Relaxed surfaces of GeZnNi2 (Fm-3m)

Miller indices refer to the conventional cell with roughly a = 5.7 Å. A slab's termination, or an adsorbate's site, needn't be the most stable one. Unless it was free, the lattice is the bulk crystal's, which may come from another functional.

A (110) slab (4 Ge, 8 Ni and 4 Zn atoms), relaxed in RPBE:
16
Lattice="4.1524 0 0 0 5.8723 0 0 0 20.2085" pbc="T T F"
Zn 0 2.936 6.78
Ge 0 0 6.906
Ni 2.076 1.394 7.127
Ni 2.076 4.478 7.127
Ge 2.076 2.936 9.005
Zn 2.076 0 9.143
Ni 0 1.448 9.07
Ni 0 4.424 9.07
Ni 2.076 1.488 11.139
Zn 0 2.936 11.066
Ni 2.076 4.384 11.139
Ge 0 0 11.203
Ni 0 1.542 13.081
Ni 0 4.33 13.081
Ge 2.076 2.936 13.302
Zn 2.076 0 13.428

A (110) slab with H added as an adsorbate (8 Ge, 1 H, 16 Ni and 8 Zn atoms), relaxed in RPBE with the first 16 atoms held:
33
Lattice="4.1524 5.8723 0 -4.1524 5.8723 0 0 0 20.2085" pbc="T T F"
Zn 0 2.936 5.53
Zn 0 8.808 5.53
Ge 0 0 5.656
Ge 0 5.872 5.656
Ni -2.076 4.478 5.877
Ni 2.076 4.478 5.877
Ni -2.076 7.266 5.877
Ni 2.076 7.266 5.877
Ni 0 1.448 7.82
Ge -2.076 2.936 7.755
Ge 2.076 2.936 7.755
Ni 0 4.424 7.82
Ni 0 7.32 7.82
Ni 0 10.297 7.82
Zn -2.076 5.872 7.893
Zn 2.076 5.872 7.893
Zn 0.015 2.986 9.839
Zn 0.015 8.759 9.839
Ni -2.081 4.397 9.909
Ni 2.114 4.396 9.902
Ge 0.013 5.872 9.872
Ni -2.081 7.348 9.909
Ni 2.114 7.349 9.902
Ge -4.141 5.872 9.97
Ni 0.007 1.631 11.84
Ni 0.007 10.114 11.84
Ni 0.005 4.484 11.885
Ni 0.005 7.261 11.885
Ge -2.066 2.94 12.065
Ge -2.066 8.805 12.065
Zn -2.179 5.872 12.168
Zn 2.2 5.872 12.176
H 0.185 5.872 12.845

A (110) slab with S added as an adsorbate (8 Ge, 16 Ni, 1 S and 8 Zn atoms), relaxed in RPBE with the first 16 atoms held:
33
Lattice="4.1524 5.8723 0 -4.1524 5.8723 0 0 0 20.2085" pbc="T T F"
Zn 0 2.936 5.53
Zn 0 8.808 5.53
Ge 0 0 5.656
Ge 0 5.872 5.656
Ni -2.076 4.478 5.877
Ni 2.076 4.478 5.877
Ni -2.076 7.266 5.877
Ni 2.076 7.266 5.877
Ni 0 1.448 7.82
Ge -2.076 2.936 7.755
Ge 2.076 2.936 7.755
Ni 0 4.424 7.82
Ni 0 7.32 7.82
Ni 0 10.297 7.82
Zn -2.076 5.872 7.893
Zn 2.076 5.872 7.893
Zn 0 2.937 9.818
Zn 0 8.807 9.818
Ni -2.099 4.422 9.935
Ni 2.099 4.422 9.935
Ge 0 5.872 9.86
Ni -2.099 7.323 9.935
Ni 2.099 7.323 9.935
Ge 0 0 10.001
Ni 0 4.435 11.784
Ni 0 7.31 11.784
Ni 0 1.709 11.955
Ge -2.076 2.936 12.043
Ge 2.076 2.936 12.043
Ni 0 10.036 11.955
Zn -2.039 5.872 12.279
Zn 2.039 5.872 12.279
S 0 0 13.488
